Computed properties of Sc6S2OSe6 (Imm2)

Sc6S2OSe6 was derived from Al2SSe2 (Imm2; itself a constructed crystal) by replacing 33.3% of the S by O in an ordered pattern, then replacing Al by Sc.

Structure relaxed by HSE06 in the program VASP. Also run on that structure: G0W0@r2SCAN (VASP). Relaxed separately: r2SCAN (VASP) and the machine-learned potential SevenNet-0.

Computing times, on virtual CPUs of a shared Intel Xeon server
Method | k-points | One run
HSE06 (VASP) | 2×2×2 | 8.5 min on 16 CPUs
r2SCAN (VASP) | 5×5×5 | 3.2 min on 16 CPUs
SCAN (VASP) | 5×5×5 | 11 min on 6 CPUs
G0W0@r2SCAN (VASP) | 2×2×2 | 21 min on 16 CPUs
SevenNet-0 | n/a | under 1 s on 1 CPU
One run is the wall time to compute the 15-atom cell from scratch, at fixed geometry with those k-points, plus any analysis of its bands, orbitals and charges, which differs between methods. Semilocal runs correct the energies, forces and stresses of HSE06 (VASP) for a coarse k-mesh, and a single run's time leaves them out.

The G0W0@r2SCAN gap is rough, as its basis and k-mesh aren't fully converged. The formation energy's elemental references include the S8 molecule. The HSE06 k-mesh is coarse, which can put its gap about 0.1 eV off.

data_Sc6S2OSe6
_symmetry_space_group_name_H-M 'Imm2'
_symmetry_Int_Tables_number 44
_cell_length_a 12.122
_cell_length_b 12.669
_cell_length_c 6.263
_cell_angle_alpha 90
_cell_angle_beta 90
_cell_angle_gamma 90
loop_
_atom_site_label
_atom_site_fract_x
_atom_site_fract_y
_atom_site_fract_z
Sc1 0.1462 0 0.9974
Sc2 0.163 0.3334 0.0026
O1 0 0 0.0877
S1 0 0.3288 0.2057
Se1 0.3154 0 0.2641
Se2 0.3328 0.3317 0.2563

Property | Method and value
Band gap (eV) | HSE06 gives 3.35, G0W0@r2SCAN gives 4.17, r2SCAN gives 2.63
Formation energy (eV/atom) | HSE06 gives −1.858, r2SCAN gives −1.876, SevenNet-0 gives −1.663
Volume per atom (Å³) | HSE06 gives 32.06, r2SCAN gives 31.11, SevenNet-0 gives 32.47
Bulk modulus (GPa) | SevenNet-0 gives 15

In HSE06 the gap is nearly direct; the conduction edge is mainly Sc d.

At 0 K, SevenNet-0 finds no imaginary vibration in a supercell of 30 atoms.